Relaxed structures: Zn0.625Cd0.375S0.5625Se0.4375/AlAs0.9375P0.0625 on GaAs(110)

Each layer is strained to the substrate's lattice, and an alloy is one quasirandom cell.

A superlattice of the two layers (Al32As30Cd12P2S18Se14Zn20), relaxed in r2SCAN:
128
Lattice="7.9917 0 0 0 11.302 0 0 0 32.081" pbc="T T T"
Se 2.091 4.216 0.948
Cd 7.944 5.768 0.921
Zn 3.938 11.232 0.895
Zn 4.029 5.769 1.009
S 1.988 9.839 1.012
Se 5.991 9.825 1.007
Zn 0.031 11.286 1.004
Se 5.897 4.112 1.092
Zn 2.03 8.412 2.943
Se 4.088 1.129 3.03
Cd 1.956 2.622 3.037
Zn 6.018 2.606 3.047
S 3.992 7.032 3.015
S 0.011 7.212 2.998
Zn 5.963 8.362 3.027
S 7.877 1.174 3.055
S 5.9 4.125 4.827
S 1.99 9.807 4.813
S 2.096 4.27 4.944
Zn 4.028 5.566 4.878
Zn 7.957 11.033 4.905
Cd 7.953 5.615 4.95
S 5.998 9.69 4.97
Zn 4.025 10.964 4.959
Cd 2.03 2.722 6.932
Cd 5.965 2.696 6.926
Zn 6.022 8.413 6.947
Se 0.014 1.042 6.993
Se 3.982 0.989 6.996
Se 4.115 6.883 6.983
S 7.904 7.092 6.987
Cd 2.019 8.478 6.981
Se 5.906 4.093 9.147
Se 2.072 4.242 9.057
Zn 4.034 5.669 9.139
Cd 7.93 5.74 9.1
Se 6 9.686 9.059
Zn 3.967 11.044 9.085
Zn 0.02 11.111 9.134
S 1.986 9.803 9.162
Zn 2.035 8.408 11.043
Se 4.098 1.12 11.09
S 7.874 1.158 11.066
Cd 1.956 2.616 11.113
Zn 6.025 2.61 11.091
S 3.994 7.032 11.063
S 0.014 7.212 11.137
Zn 5.964 8.359 11.136
S 5.903 4.127 12.865
Zn 4.028 5.534 12.899
S 1.99 9.798 12.913
Zn 7.957 11.021 12.93
S 2.097 4.258 13.023
Zn 4.029 10.957 13.038
Cd 7.956 5.597 13.077
S 6.008 9.676 13.082
Se 3.994 1.13 15.008
Se 0.005 1.158 14.954
Se 4.107 6.914 14.989
Cd 5.978 2.88 15.088
Cd 1.985 8.511 15.117
Zn 6.025 8.488 15.15
Cd 2.018 2.88 15.153
S 7.884 7.013 15.199
Al 4.017 0.014 17.149
Al 7.97 0.029 17.114
Al 4.015 5.746 17.14
Al 7.963 5.795 17.147
As 5.996 9.916 17.107
As 1.981 4.425 17.195
As 6.003 4.373 17.176
As 1.994 10 17.204
As 4.007 1.524 19.081
As 7.979 1.513 19.074
Al 1.992 2.936 19.127
Al 5.998 2.944 19.138
As 4.008 7.203 19.114
As 7.979 7.205 19.139
Al 1.996 8.59 19.169
Al 5.996 8.635 19.183
Al 4.037 0.095 21.093
Al 7.951 0.089 21.094
As 1.999 4.34 21.128
As 5.994 4.347 21.139
Al 0.002 5.757 21.11
Al 3.995 5.762 21.104
As 2.001 10.021 21.145
P 5.992 10.022 21.12
As 4.003 1.515 23.093
As 7.986 1.513 23.099
Al 2 2.927 23.117
Al 5.994 2.936 23.135
As 4.005 7.193 23.098
As 7.985 7.199 23.086
Al 2 8.599 23.131
Al 5.993 8.634 23.066
Al 4.001 0.114 25.098
Al 7.989 0.114 25.113
As 1.998 4.361 25.107
As 5.997 4.359 25.127
Al 4.004 5.781 25.11
Al 7.986 5.782 25.082
As 2 10.002 25.138
As 5.994 9.999 25.109
As 4.005 1.534 27.087
As 7.985 1.52 27.122
Al 1.997 2.936 27.106
Al 5.998 2.952 27.133
As 4.008 7.18 27.127
As 7.982 7.182 27.081
Al 1.998 8.581 27.138
Al 5.996 8.622 27.146
Al 4.038 0.094 29.063
Al 7.954 0.088 29.12
As 1.999 4.343 29.108
Al 0.004 5.765 29.071
Al 3.993 5.768 29.134
As 2.01 10.024 29.121
P 5.987 10.028 29.08
As 5.995 4.342 29.164
Al 2.011 2.841 31.036
As 0.003 7.282 30.955
Al 5.975 8.6 30.98
As 3.995 1.433 31.091
Al 5.983 2.833 31.105
As 4.001 7.184 31.129
Al 2.018 8.609 31.114
As 0.004 1.454 31.157
